Relaxed structures from a DFT study of these cases:
- a layer of atomic H on the Si-terminated tetragonal WSi2(112) surface; 9.7 H atoms/nm²
- subsurface interstitial H under the Si-terminated tetragonal WSi2(112) surface
- inward diffusion of H at the Si-terminated tetragonal WSi2(112) surface
- outward diffusion of H at the Si-terminated tetragonal WSi2(112) surface
- the transition state for diffusion of H into the Si-terminated tetragonal WSi2(112) surface

They can include metastable forms, forms that only their symmetry keeps from distorting, and reference structures, such as a clean host or a free molecule. Many lattices were held, and may come from another functional. Learned potentials proposed many of the starting structures, and made any amorphous part.

A slab (8 H, 48 Si and 20 W atoms), relaxed in rev-vdW-DF2 with the first 20 atoms held:
76
Lattice="9.1245 0 0 -4.5622 9.0855 0 0 0 24" pbc="T T F"
Si 2.281 3.577 5.5
Si 6.843 3.577 5.5
Si -2.281 8.12 5.5
Si 2.281 8.12 5.5
Si 0 2.423 6.17
Si 4.562 2.423 6.17
Si 0 6.966 6.17
Si 4.562 6.966 6.17
W 2.281 1.302 6.821
W 6.843 1.302 6.821
W -2.281 5.844 6.821
W 2.281 5.844 6.821
Si 0 0.18 7.473
Si 4.562 0.18 7.473
Si 0 4.723 7.473
Si 4.562 4.723 7.473
Si 2.281 3.569 8.143
Si 6.843 3.569 8.143
Si -2.281 8.111 8.143
Si 2.281 8.111 8.143
W 0.001 2.44 8.819
W 4.563 2.44 8.819
W 0.001 6.982 8.819
W 4.563 6.982 8.819
Si 2.281 1.304 9.418
Si 6.844 1.304 9.418
Si -2.281 5.847 9.418
Si 2.281 5.847 9.418
Si 0.002 0.159 10.112
Si 4.564 0.159 10.112
Si 0.002 4.702 10.112
Si 4.564 4.702 10.112
W 2.284 3.573 10.768
W 6.846 3.573 10.768
W -2.278 8.116 10.768
W 2.284 8.116 10.768
Si -0.001 2.466 11.481
Si 4.561 2.466 11.481
Si -0.001 7.009 11.481
Si 4.561 7.009 11.481
Si 2.28 1.297 12.06
Si 6.842 1.297 12.06
Si -2.282 5.839 12.06
Si 2.28 5.839 12.06
W 0.002 0.173 12.762
W 4.564 0.173 12.762
W 0.002 4.716 12.762
W 4.564 4.716 12.762
Si 2.278 3.564 13.355
Si 6.84 3.564 13.355
Si -2.284 8.107 13.355
Si 2.278 8.107 13.355
Si 0.015 2.457 14.262
Si 4.577 2.457 14.262
Si 0.015 7 14.262
Si 4.577 7 14.262
W 2.279 1.297 14.698
W 6.842 1.297 14.698
W -2.283 5.839 14.698
W 2.279 5.84 14.698
Si 0.046 0.188 15.353
Si 4.608 0.188 15.353
Si 0.046 4.731 15.353
Si 4.608 4.731 15.353
Si 2.558 3.513 15.974
Si 7.12 3.513 15.974
Si -2.004 8.055 15.974
Si 2.558 8.055 15.974
H 2.387 1.541 16.431
H 6.949 1.541 16.431
H -2.175 6.084 16.431
H 2.387 6.084 16.431
H 2.474 3.602 17.47
H 7.036 3.602 17.47
H -2.088 8.145 17.47
H 2.474 8.145 17.47

A slab (8 H, 48 Si and 20 W atoms), relaxed in rev-vdW-DF2 with the first 20 atoms held:
76
Lattice="9.1245 0 0 -4.5622 9.0855 0 0 0 24" pbc="T T F"
Si 2.281 3.577 5.5
Si 6.843 3.577 5.5
Si -2.281 8.12 5.5
Si 2.281 8.12 5.5
Si 0 2.423 6.17
Si 4.562 2.423 6.17
Si 0 6.966 6.17
Si 4.562 6.966 6.17
W 2.281 1.302 6.821
W 6.843 1.302 6.821
W -2.281 5.844 6.821
W 2.281 5.844 6.821
Si 0 0.18 7.473
Si 4.562 0.18 7.473
Si 0 4.723 7.473
Si 4.562 4.723 7.473
Si 2.281 3.569 8.143
Si 6.843 3.569 8.143
Si -2.281 8.111 8.143
Si 2.281 8.111 8.143
W 0.002 2.441 8.815
W 4.561 2.439 8.814
W -0.002 6.978 8.81
W 4.562 6.98 8.811
Si 2.28 1.3 9.421
Si 6.843 1.302 9.421
Si -2.282 5.843 9.42
Si 2.28 5.842 9.416
Si 0.002 0.156 10.11
Si 4.563 0.155 10.113
Si 0.003 4.705 10.138
Si 4.564 4.701 10.116
W 2.283 8.113 10.748
W 2.287 3.567 10.76
W 6.84 3.564 10.757
W -2.283 8.114 10.755
Si 0 2.454 11.488
Si 4.56 2.454 11.486
Si 0.001 7.003 11.469
Si 4.564 7.004 11.481
Si 2.273 1.292 12.072
Si 6.854 1.293 12.074
Si -2.279 5.835 12.063
Si 2.294 5.836 12.075
W 0.004 0.157 12.742
W 4.552 0.165 12.741
W -0.008 4.711 12.72
W 4.588 4.697 12.738
Si 2.255 3.547 13.354
Si 6.857 3.555 13.357
Si -2.268 8.094 13.362
Si 2.283 8.093 13.355
Si -0.007 6.945 14.221
Si 4.571 2.462 14.267
Si 4.542 6.982 14.254
Si 0.012 2.574 14.428
W 2.287 5.808 14.581
W 2.282 1.288 14.701
W 6.841 1.27 14.693
W -2.282 5.811 14.692
Si -0.059 0.19 15.325
Si 4.518 0.165 15.333
Si 4.572 4.74 15.349
Si 0.075 4.877 15.73
Si 7.067 3.502 15.938
Si 2.464 3.544 15.955
Si 1.92 7.948 15.972
Si -2.632 8.035 15.973
H 2.137 1.513 16.43
H 6.63 1.554 16.408
H -2.158 6.152 16.405
H 0.044 5.109 17.23
H 7.055 3.557 17.439
H 2.422 3.597 17.458
H 1.95 8.026 17.478
H -2.546 8.12 17.469

A slab (8 H, 48 Si and 20 W atoms), relaxed in rev-vdW-DF2 with the first 20 atoms held:
76
Lattice="9.1245 0 0 -4.5622 9.0855 0 0 0 24" pbc="T T F"
Si 2.281 3.577 5.5
Si 6.843 3.577 5.5
Si -2.281 8.12 5.5
Si 2.281 8.12 5.5
Si 0 2.423 6.17
Si 4.562 2.423 6.17
Si 0 6.966 6.17
Si 4.562 6.966 6.17
W 2.281 1.302 6.821
W 6.843 1.302 6.821
W -2.281 5.844 6.821
W 2.281 5.844 6.821
Si 0 0.18 7.473
Si 4.562 0.18 7.473
Si 0 4.723 7.473
Si 4.562 4.723 7.473
Si 2.281 3.569 8.143
Si 6.843 3.569 8.143
Si -2.281 8.111 8.143
Si 2.281 8.111 8.143
W 0.003 2.441 8.822
W 4.561 2.441 8.822
W -0.002 6.981 8.823
W 4.564 6.981 8.822
Si 2.282 1.306 9.418
Si 6.842 1.307 9.415
Si -2.282 5.846 9.418
Si 2.28 5.847 9.415
Si 0.002 0.157 10.107
Si 4.562 0.158 10.108
Si 0.002 4.699 10.116
Si 4.562 4.701 10.113
W 2.285 3.577 10.779
W 6.841 3.572 10.774
W -2.283 8.115 10.775
W 2.284 8.116 10.763
Si -0.004 2.462 11.464
Si 4.562 2.468 11.481
Si 0.003 7.007 11.463
Si 4.564 7 11.462
Si 2.286 1.294 12.055
Si 6.841 1.297 12.058
Si -2.277 5.835 12.075
Si 2.274 5.849 12.09
W 0.005 0.177 12.762
W 4.552 0.177 12.758
W -0.018 4.701 12.767
W 4.594 4.714 12.785
Si 2.285 3.556 13.357
Si 6.82 3.556 13.382
Si -2.27 8.109 13.361
Si 2.287 8.115 13.352
Si 0.022 2.426 14.188
Si -0.007 7.018 14.17
Si 4.534 7.021 14.186
Si 4.586 2.453 14.279
W 2.272 5.851 14.596
W 2.28 1.299 14.714
W 6.843 1.271 14.706
W -2.262 5.847 14.746
Si 4.431 4.749 15.333
Si 0.1 4.767 15.345
Si -0.056 0.182 15.359
Si 4.521 0.184 15.355
Si 7.372 3.401 15.973
Si 2.479 3.5 16.011
Si 1.934 7.974 15.991
Si -2.612 8.078 15.984
H 5.724 5.408 16.164
H -1.567 6.171 16.322
H 2.13 1.525 16.446
H 6.654 1.554 16.425
H 2.42 3.605 17.508
H 7.201 3.562 17.459
H -2.53 8.113 17.484
H 1.984 8.082 17.495

A slab (8 H, 48 Si and 20 W atoms), relaxed in rev-vdW-DF2 with the first 20 atoms held:
76
Lattice="9.1245 0 0 -4.5622 9.0855 0 0 0 24" pbc="T T F"
Si 2.281 3.577 5.5
Si 6.843 3.577 5.5
Si -2.281 8.12 5.5
Si 2.281 8.12 5.5
Si 0 2.423 6.17
Si 4.562 2.423 6.17
Si 0 6.966 6.17
Si 4.562 6.966 6.17
W 2.281 1.302 6.821
W 6.843 1.302 6.821
W -2.281 5.844 6.821
W 2.281 5.844 6.821
Si 0 0.18 7.473
Si 4.562 0.18 7.473
Si 0 4.723 7.473
Si 4.562 4.723 7.473
Si 2.281 3.569 8.143
Si 6.843 3.569 8.143
Si -2.281 8.111 8.143
Si 2.281 8.111 8.143
W 0 2.44 8.818
W 4.562 2.44 8.818
W 0.001 6.982 8.818
W 4.564 6.982 8.818
Si 2.281 1.305 9.418
Si 6.843 1.305 9.418
Si -2.28 5.848 9.418
Si 2.282 5.848 9.418
Si 0.002 0.159 10.112
Si 4.565 0.159 10.112
Si 0.002 4.702 10.112
Si 4.564 4.702 10.112
W 2.282 3.574 10.768
W 6.844 3.574 10.768
W -2.279 8.117 10.768
W 2.283 8.117 10.768
Si 0.003 2.466 11.477
Si 4.566 2.466 11.477
Si -0.002 7.009 11.477
Si 4.561 7.009 11.477
Si 2.285 1.298 12.061
Si 6.848 1.298 12.061
Si -2.28 5.841 12.061
Si 2.282 5.841 12.061
W 0.006 0.174 12.761
W 4.568 0.174 12.761
W -0.001 4.717 12.761
W 4.561 4.717 12.761
Si 2.294 3.566 13.361
Si 6.857 3.566 13.361
Si -2.29 8.108 13.361
Si 2.273 8.108 13.361
Si -0.009 2.459 14.241
Si 4.554 2.459 14.241
Si 0.014 7.002 14.242
Si 4.577 7.002 14.242
W 2.291 1.297 14.699
W 6.853 1.297 14.699
W -2.283 5.84 14.7
W 2.279 5.84 14.7
Si 0.062 0.201 15.352
Si 4.624 0.201 15.352
Si -0.056 4.745 15.352
Si 4.506 4.745 15.352
Si 1.932 3.506 15.978
Si 6.495 3.506 15.978
Si -1.928 8.047 15.979
Si 2.635 8.047 15.979
H 2.476 1.571 16.42
H 7.038 1.571 16.42
H -2.466 6.108 16.421
H 2.096 6.108 16.421
H 2.006 3.584 17.475
H 6.568 3.584 17.475
H -1.999 8.126 17.476
H 2.563 8.126 17.476

A slab (8 H, 48 Si and 20 W atoms), relaxed in rev-vdW-DF2 with the first 20 atoms held:
76
Lattice="9.1245 0 0 -4.5622 9.0855 0 0 0 24" pbc="T T F"
Si 2.281 3.577 5.5
Si 6.843 3.577 5.5
Si -2.281 8.12 5.5
Si 2.281 8.12 5.5
Si 0 2.423 6.17
Si 4.562 2.423 6.17
Si 0 6.966 6.17
Si 4.562 6.966 6.17
W 2.281 1.302 6.821
W 6.843 1.302 6.821
W -2.281 5.844 6.821
W 2.281 5.844 6.821
Si 0 0.18 7.473
Si 4.562 0.18 7.473
Si 0 4.723 7.473
Si 4.562 4.723 7.473
Si 2.281 3.569 8.143
Si 6.843 3.569 8.143
Si -2.281 8.111 8.143
Si 2.281 8.111 8.143
W 0.003 2.439 8.821
W 4.56 2.439 8.823
W 0.002 6.983 8.822
W 4.561 6.983 8.824
Si 2.281 1.302 9.416
Si 6.843 1.306 9.417
Si -2.281 5.847 9.418
Si 2.28 5.849 9.417
Si 0.001 0.159 10.112
Si 4.563 0.16 10.116
Si 0.001 4.699 10.11
Si 4.565 4.699 10.107
W 2.287 3.576 10.776
W 6.843 3.576 10.768
W -2.279 8.11 10.773
W 2.283 8.116 10.772
Si -0.004 2.465 11.46
Si 4.563 2.468 11.475
Si -0.002 7.004 11.472
Si 4.564 7.003 11.47
Si 2.281 1.293 12.052
Si 6.837 1.306 12.092
Si -2.282 5.834 12.078
Si 2.277 5.839 12.054
W 0.018 0.167 12.755
W 4.538 0.167 12.762
W 0.008 4.716 12.771
W 4.567 4.724 12.788
Si 2.277 8.1 13.346
Si 2.281 3.564 13.357
Si 6.832 3.563 13.376
Si -2.289 8.11 13.363
Si 0.01 2.424 14.18
Si 4.592 2.413 14.237
Si 0.006 7.021 14.219
Si 4.554 7.043 14.214
W 6.854 1.278 14.602
W 2.269 1.302 14.714
W 2.261 5.848 14.703
W -2.289 5.844 14.753
Si 0.045 4.725 15.341
Si 4.496 4.668 15.32
Si 0.017 0.203 15.367
Si 4.627 0.192 15.38
Si 7.296 3.331 16
Si 2.488 3.488 16.014
Si -2.041 8.097 15.978
Si 2.487 8.081 15.972
H 5.624 5.634 16.143
H -1.576 6.031 16.342
H 2.363 1.528 16.45
H 2.409 6.083 16.432
H 7.149 3.55 17.488
H 2.4 3.612 17.507
H -2.157 8.127 17.476
H 2.456 8.146 17.473

A slab (8 H, 48 Si and 20 W atoms), relaxed in rev-vdW-DF2 with the first 20 atoms held:
76
Lattice="9.1245 0 0 -4.5622 9.0855 0 0 0 24" pbc="T T F"
Si 2.281 3.577 5.5
Si 6.843 3.577 5.5
Si -2.281 8.12 5.5
Si 2.281 8.12 5.5
Si 0 2.423 6.17
Si 4.562 2.423 6.17
Si 0 6.966 6.17
Si 4.562 6.966 6.17
W 2.281 1.302 6.821
W 6.843 1.302 6.821
W -2.281 5.844 6.821
W 2.281 5.844 6.821
Si 0 0.18 7.473
Si 4.562 0.18 7.473
Si 0 4.723 7.473
Si 4.562 4.723 7.473
Si 2.281 3.569 8.143
Si 6.843 3.569 8.143
Si -2.281 8.111 8.143
Si 2.281 8.111 8.143
W 0.003 2.437 8.825
W 4.561 2.435 8.823
W 0.002 6.985 8.83
W 4.56 6.981 8.812
Si 2.282 1.305 9.419
Si 6.842 1.307 9.419
Si -2.275 5.845 9.42
Si 2.275 5.847 9.422
Si 0 0.162 10.116
Si 4.565 0.159 10.121
Si 0.002 4.701 10.116
Si 4.564 4.678 10.098
W 2.28 3.576 10.776
W 6.848 3.574 10.767
W -2.286 8.113 10.777
W 2.288 8.12 10.78
Si 4.566 6.956 11.375
Si -0.003 2.469 11.469
Si 4.562 2.468 11.487
Si -0.002 6.998 11.478
Si 2.274 1.297 12.063
Si 6.846 1.305 12.101
Si -2.307 5.842 12.091
Si 2.306 5.844 12.084
W 0.02 0.158 12.762
W 4.54 0.155 12.772
W 0.01 4.724 12.771
W 4.56 4.687 12.769
H 4.522 7.477 13.076
Si 2.274 3.566 13.365
Si 6.846 3.57 13.36
Si -2.273 8.109 13.371
Si 2.256 8.102 13.36
Si 4.578 2.425 14.203
Si 0.007 2.473 14.236
Si 0.003 6.996 14.254
W 6.853 1.29 14.614
W 2.271 1.293 14.72
W -2.287 5.831 14.747
W 2.28 5.851 14.743
Si 4.575 7.022 14.802
Si 4.601 0.227 15.376
Si -0.018 0.269 15.409
Si 4.615 4.634 15.354
Si 0.034 4.717 15.366
Si 7.126 3.428 16
Si 2.528 3.508 16.003
Si -2.037 8.065 15.99
Si 2.219 8.103 15.984
H 2.324 1.563 16.45
H 2.325 6.019 16.48
H -2.112 6.05 16.473
H 7.102 3.532 17.505
H 2.426 3.597 17.498
H -2.153 8.144 17.485
H 2.285 8.16 17.484

A slab (8 H, 48 Si and 20 W atoms), relaxed in rev-vdW-DF2 with the first 20 atoms held:
76
Lattice="9.1245 0 0 -4.5622 9.0855 0 0 0 24" pbc="T T F"
Si 2.281 3.577 5.5
Si 6.843 3.577 5.5
Si -2.281 8.12 5.5
Si 2.281 8.12 5.5
Si 0 2.423 6.17
Si 4.562 2.423 6.17
Si 0 6.966 6.17
Si 4.562 6.966 6.17
W 2.281 1.302 6.821
W 6.843 1.302 6.821
W -2.281 5.844 6.821
W 2.281 5.844 6.821
Si 0 0.18 7.473
Si 4.562 0.18 7.473
Si 0 4.723 7.473
Si 4.562 4.723 7.473
Si 2.281 3.569 8.143
Si 6.843 3.569 8.143
Si -2.281 8.111 8.143
Si 2.281 8.111 8.143
W 0.002 2.441 8.823
W 4.559 2.439 8.823
W 0.003 6.983 8.823
W 4.561 6.983 8.823
Si 2.279 1.302 9.419
Si 6.847 1.303 9.404
Si -2.281 5.848 9.418
Si 2.281 5.848 9.417
Si 0.001 0.158 10.112
Si 4.559 0.156 10.111
Si -0.001 4.708 10.121
Si 4.567 4.7 10.108
W 2.282 3.578 10.775
W 6.845 3.567 10.769
W -2.28 8.113 10.772
W 2.28 8.12 10.775
Si 0.02 2.472 11.455
Si 4.542 2.473 11.469
Si -0.003 7.001 11.48
Si 4.558 6.998 11.473
Si 6.754 1.3 12.04
Si 2.276 1.297 12.074
Si -2.279 5.838 12.067
Si 2.281 5.841 12.064
W 0.042 0.136 12.759
W 4.543 0.169 12.763
W 0.008 4.728 12.785
W 4.55 4.717 12.768
H 8.223 1.613 13.313
Si 2.268 3.558 13.351
Si 6.85 3.596 13.361
Si -2.288 8.104 13.369
Si 2.283 8.098 13.359
Si 4.56 2.458 14.215
Si 0.014 7.021 14.228
Si 4.585 6.998 14.259
W 6.869 1.314 14.598
Si 0.034 2.597 14.598
W 2.287 1.307 14.732
W -2.277 5.836 14.726
W 2.285 5.853 14.72
Si 0.043 0.191 15.375
Si 4.648 0.221 15.365
Si 4.536 4.726 15.353
Si -0.013 4.829 15.422
Si 6.552 3.45 15.986
Si 2.148 3.541 16.001
Si -1.941 8.058 15.989
Si 2.539 8.098 15.985
H -2.459 6.127 16.444
H 2.223 6.144 16.447
H 2.459 1.534 16.459
H 6.619 3.519 17.491
H 2.139 3.612 17.499
H -1.985 8.131 17.488
H 2.448 8.182 17.483

A slab (8 H, 48 Si and 20 W atoms), relaxed in rev-vdW-DF2 with the first 20 atoms held:
76
Lattice="9.1245 0 0 -4.5622 9.0855 0 0 0 24" pbc="T T F"
Si 2.281 3.577 5.5
Si 6.843 3.577 5.5
Si -2.281 8.12 5.5
Si 2.281 8.12 5.5
Si 0 2.423 6.17
Si 4.562 2.423 6.17
Si 0 6.966 6.17
Si 4.562 6.966 6.17
W 2.281 1.302 6.821
W 6.843 1.302 6.821
W -2.281 5.844 6.821
W 2.281 5.844 6.821
Si 0 0.18 7.473
Si 4.562 0.18 7.473
Si 0 4.723 7.473
Si 4.562 4.723 7.473
Si 2.281 3.569 8.143
Si 6.843 3.569 8.143
Si -2.281 8.111 8.143
Si 2.281 8.111 8.143
W 0.003 2.438 8.822
W 4.56 2.441 8.824
W 0.003 6.983 8.823
W 4.561 6.983 8.824
Si 2.281 1.303 9.419
Si 6.839 1.303 9.404
Si -2.282 5.847 9.418
Si 2.282 5.848 9.418
Si 0.007 0.156 10.112
Si 4.565 0.158 10.112
Si -0.002 4.7 10.108
Si 4.567 4.708 10.121
W 2.281 3.577 10.775
W 6.845 3.566 10.768
W -2.28 8.113 10.773
W 2.285 8.12 10.775
Si 0.021 2.473 11.471
Si 4.545 2.473 11.459
Si 0.002 6.997 11.473
Si 4.563 7.003 11.486
Si 6.928 1.298 12.04
Si 2.288 1.296 12.071
Si -2.284 5.837 12.066
Si 2.283 5.84 12.063
W 4.527 0.135 12.758
W 0.024 0.171 12.768
W 0.01 4.719 12.769
W 4.556 4.724 12.781
H 5.481 1.601 13.321
Si 2.303 3.559 13.348
Si 6.842 3.594 13.358
Si -2.287 8.103 13.367
Si 2.28 8.096 13.357
Si 0.003 2.459 14.229
Si 0.006 6.991 14.256
Si 4.577 7.028 14.256
W 6.832 1.315 14.602
Si 4.525 2.6 14.588
W 2.283 1.306 14.729
W -2.285 5.834 14.727
W 2.278 5.853 14.716
Si 0.01 0.23 15.378
Si 4.621 0.178 15.368
Si 0.02 4.722 15.353
Si 4.572 4.821 15.42
Si 2.307 3.541 15.994
Si 7.082 3.453 15.986
Si -2.013 8.062 15.989
Si 2.525 8.097 15.983
H 2.273 6.135 16.445
H 2.341 1.504 16.466
H -2.193 6.1 16.454
H 7.008 3.536 17.49
H 2.333 3.617 17.492
H -2.095 8.144 17.486
H 2.467 8.178 17.482

A slab (8 H, 48 Si and 20 W atoms), relaxed in rev-vdW-DF2 with the first 20 atoms held:
76
Lattice="9.1245 0 0 -4.5622 9.0855 0 0 0 24" pbc="T T F"
Si 2.281 3.577 5.5
Si 6.843 3.577 5.5
Si -2.281 8.12 5.5
Si 2.281 8.12 5.5
Si 0 2.423 6.17
Si 4.562 2.423 6.17
Si 0 6.966 6.17
Si 4.562 6.966 6.17
W 2.281 1.302 6.821
W 6.843 1.302 6.821
W -2.281 5.844 6.821
W 2.281 5.844 6.821
Si 0 0.18 7.473
Si 4.562 0.18 7.473
Si 0 4.723 7.473
Si 4.562 4.723 7.473
Si 2.281 3.569 8.143
Si 6.843 3.569 8.143
Si -2.281 8.111 8.143
Si 2.281 8.111 8.143
W 0.002 2.438 8.824
W 4.56 2.436 8.823
W 0.004 6.985 8.828
W 4.559 6.983 8.827
Si 2.282 1.304 9.417
Si 6.843 1.308 9.418
Si -2.274 5.842 9.415
Si 2.278 5.846 9.419
Si 0.005 0.169 10.109
Si 4.567 0.162 10.12
Si 0.002 4.699 10.113
Si 4.56 4.678 10.099
W 2.281 3.573 10.773
W 6.845 3.573 10.768
W -2.278 8.114 10.774
W 2.275 8.119 10.777
Si 4.663 6.925 11.41
Si -0.005 2.467 11.48
Si 4.56 2.467 11.484
Si -0.005 7.004 11.484
Si 2.275 1.299 12.062
Si 6.829 1.317 12.107
Si -2.258 5.828 12.084
Si 2.267 5.821 12.059
H 3.418 7.922 12.289
W 0.029 0.174 12.77
W 4.533 0.165 12.763
W 0.008 4.72 12.77
W 4.559 4.722 12.764
Si 2.281 3.565 13.364
Si 6.838 3.567 13.368
Si -2.293 8.101 13.37
Si 2.123 8.101 13.49
Si 4.576 2.456 14.244
Si 0.006 2.464 14.25
Si -0.027 6.989 14.308
Si 4.586 7.008 14.345
W 6.848 1.298 14.614
W 2.276 1.294 14.712
W -2.29 5.82 14.725
W 2.271 5.854 14.715
Si 0.021 0.237 15.378
Si 4.623 0.23 15.39
Si 0.038 4.711 15.369
Si 4.599 4.707 15.363
Si 7.121 3.437 16.003
Si 2.531 3.513 15.99
Si -1.98 8.054 15.983
Si 2.585 8.078 16.011
H 2.387 1.554 16.442
H -2.196 6.089 16.455
H 2.345 6.073 16.452
H 7.077 3.55 17.507
H 2.443 3.607 17.486
H -2.058 8.135 17.481
H 2.495 8.145 17.508

A slab (8 H, 48 Si and 20 W atoms), relaxed in rev-vdW-DF2 with the first 20 atoms held:
76
Lattice="9.1245 0 0 -4.5622 9.0855 0 0 0 24" pbc="T T F"
Si 2.281 3.577 5.5
Si 6.843 3.577 5.5
Si -2.281 8.12 5.5
Si 2.281 8.12 5.5
Si 0 2.423 6.17
Si 4.562 2.423 6.17
Si 0 6.966 6.17
Si 4.562 6.966 6.17
W 2.281 1.302 6.821
W 6.843 1.302 6.821
W -2.281 5.844 6.821
W 2.281 5.844 6.821
Si 0 0.18 7.473
Si 4.562 0.18 7.473
Si 0 4.723 7.473
Si 4.562 4.723 7.473
Si 2.281 3.569 8.143
Si 6.843 3.569 8.143
Si -2.281 8.111 8.143
Si 2.281 8.111 8.143
W 0.004 2.44 8.83
W 4.563 2.435 8.832
W 0.001 6.986 8.827
W 4.56 6.977 8.835
Si 2.279 1.301 9.424
Si 6.847 1.3 9.422
Si -2.265 5.853 9.406
Si 2.255 5.864 9.425
Si 4.46 4.682 10.006
Si 0.005 0.16 10.127
Si 4.563 0.16 10.128
Si 0.003 4.699 10.119
W 2.283 3.575 10.783
W 6.851 3.565 10.768
W -2.275 8.109 10.783
W 2.286 8.12 10.779
H 5.696 4.914 11.317
Si 4.554 2.447 11.495
Si -0.003 2.46 11.49
Si 0.031 7.017 11.484
Si 4.551 7.025 11.508
Si 2.278 1.294 12.073
Si 6.841 1.3 12.112
Si 2.285 5.838 12.075
Si -2.174 5.926 12.153
W 0.022 0.168 12.774
W 4.543 0.166 12.775
W 0.01 4.717 12.767
W 4.554 4.713 12.79
Si 2.28 3.56 13.377
Si 6.855 3.557 13.386
Si -2.295 8.133 13.398
Si 2.286 8.098 13.367
Si 0.012 2.457 14.273
Si 4.582 2.452 14.269
Si 0.018 7.017 14.303
Si 4.575 7.022 14.327
W 6.852 1.296 14.62
W 2.281 1.299 14.727
W -2.278 5.826 14.727
W 2.279 5.846 14.716
Si 0.008 0.217 15.39
Si 4.632 0.214 15.391
Si 0.043 4.724 15.367
Si 4.614 4.724 15.38
Si 7.139 3.436 16.004
Si 2.559 3.52 16
Si -2.018 8.063 15.996
Si 2.474 8.083 15.987
H 2.385 6.076 16.449
H 2.349 1.556 16.458
H -2.161 6.128 16.454
H 7.097 3.548 17.508
H 2.469 3.613 17.495
H -2.1 8.145 17.492
H 2.425 8.146 17.487

A slab (8 H, 48 Si and 20 W atoms), relaxed in rev-vdW-DF2 with the first 20 atoms held:
76
Lattice="9.1245 0 0 -4.5622 9.0855 0 0 0 24" pbc="T T F"
Si 2.281 3.577 5.5
Si 6.843 3.577 5.5
Si -2.281 8.12 5.5
Si 2.281 8.12 5.5
Si 0 2.423 6.17
Si 4.562 2.423 6.17
Si 0 6.966 6.17
Si 4.562 6.966 6.17
W 2.281 1.302 6.821
W 6.843 1.302 6.821
W -2.281 5.844 6.821
W 2.281 5.844 6.821
Si 0 0.18 7.473
Si 4.562 0.18 7.473
Si 0 4.723 7.473
Si 4.562 4.723 7.473
Si 2.281 3.569 8.143
Si 6.843 3.569 8.143
Si -2.281 8.111 8.143
Si 2.281 8.111 8.143
W 0.003 2.432 8.833
W 4.561 2.441 8.827
W 0.001 6.986 8.83
W 4.558 6.98 8.831
Si 2.306 1.317 9.422
Si 6.828 1.31 9.403
Si -2.28 5.847 9.424
Si 2.278 5.845 9.423
Si 0.1 0.14 10.019
Si 4.563 0.159 10.125
Si -0.004 4.702 10.119
Si 4.566 4.701 10.12
W 2.279 3.577 10.777
W 6.841 3.569 10.777
W -2.279 8.114 10.78
W 2.277 8.11 10.778
H 7.975 0.391 11.34
Si 0.01 2.485 11.5
Si 4.529 2.476 11.48
Si -0.002 7.003 11.496
Si 4.569 6.992 11.502
Si 2.275 1.295 12.076
Si -2.283 5.837 12.078
Si 2.28 5.836 12.075
Si 6.72 1.394 12.173
W 0.025 0.162 12.785
W 4.539 0.162 12.768
W 0.006 4.724 12.773
W 4.557 4.719 12.773
Si 2.275 3.565 13.372
Si 6.849 3.597 13.394
Si -2.293 8.101 13.38
Si 2.268 8.091 13.386
Si 0.008 2.465 14.279
Si 4.573 2.465 14.281
Si 0.006 7.011 14.294
Si 4.575 7.019 14.319
W 6.849 1.302 14.629
W 2.277 1.295 14.719
W -2.284 5.832 14.727
W 2.272 5.847 14.719
Si 0.009 0.225 15.395
Si 4.632 0.219 15.384
Si 0.038 4.728 15.372
Si 4.603 4.73 15.37
Si 7.136 3.445 16.01
Si 2.548 3.515 15.994
Si -1.992 8.062 15.99
Si 2.505 8.08 15.992
H 2.358 1.559 16.449
H -2.187 6.104 16.456
H 2.374 6.078 16.453
H 2.469 3.606 17.49
H 7.085 3.554 17.514
H -2.07 8.144 17.487
H 2.441 8.152 17.491

A slab (8 H, 48 Si and 20 W atoms), relaxed in rev-vdW-DF2 with the first 20 atoms held:
76
Lattice="9.1245 0 0 -4.5622 9.0855 0 0 0 24" pbc="T T F"
Si 2.281 3.577 5.5
Si 6.843 3.577 5.5
Si -2.281 8.12 5.5
Si 2.281 8.12 5.5
Si 0 2.423 6.17
Si 4.562 2.423 6.17
Si 0 6.966 6.17
Si 4.562 6.966 6.17
W 2.281 1.302 6.821
W 6.843 1.302 6.821
W -2.281 5.844 6.821
W 2.281 5.844 6.821
Si 0 0.18 7.473
Si 4.562 0.18 7.473
Si 0 4.723 7.473
Si 4.562 4.723 7.473
Si 2.281 3.569 8.143
Si 6.843 3.569 8.143
Si -2.281 8.111 8.143
Si 2.281 8.111 8.143
W 0.002 2.437 8.825
W 4.561 2.438 8.825
W 0.001 6.984 8.824
W 4.561 6.985 8.825
Si 2.28 1.3 9.415
Si 6.844 1.305 9.419
Si -2.282 5.847 9.419
Si 2.285 5.848 9.397
Si -0.003 0.165 10.129
Si 4.57 0.159 10.118
Si -0.006 4.697 10.105
Si 4.566 4.699 10.106
W 2.281 3.574 10.773
W 6.846 3.575 10.768
W -2.278 8.116 10.774
W 2.282 8.11 10.783
Si -0.003 2.46 11.479
Si 4.559 2.455 11.472
Si -0.026 7.017 11.48
Si 4.584 7.014 11.467
Si 2.199 5.829 11.972
Si 2.278 1.292 12.064
Si 6.842 1.307 12.105
Si -2.292 5.84 12.078
W 0.02 0.168 12.781
W 4.541 0.164 12.772
W 0.011 4.727 12.768
W 4.568 4.689 12.758
H 3.539 6.121 13.331
Si 2.274 3.554 13.361
Si 6.844 3.571 13.36
Si -2.299 8.104 13.362
Si 2.277 8.123 13.36
Si 4.58 2.443 14.237
Si 0.012 2.47 14.22
Si 0.005 7.01 14.265
W 6.852 1.308 14.62
Si 4.626 7.158 14.59
W 2.282 1.304 14.722
W -2.285 5.836 14.726
W 2.29 5.863 14.729
Si 4.615 0.222 15.376
Si -0.011 0.307 15.437
Si 0.035 4.722 15.358
Si 4.625 4.699 15.36
Si 7.119 3.449 15.999
Si 2.544 3.522 15.993
Si -2.023 8.066 15.987
Si 2.335 8.116 15.982
H 2.367 1.566 16.451
H 2.341 6.03 16.462
H -2.154 6.067 16.457
H 2.443 3.62 17.488
H 7.073 3.563 17.503
H -2.122 8.137 17.483
H 2.348 8.155 17.484
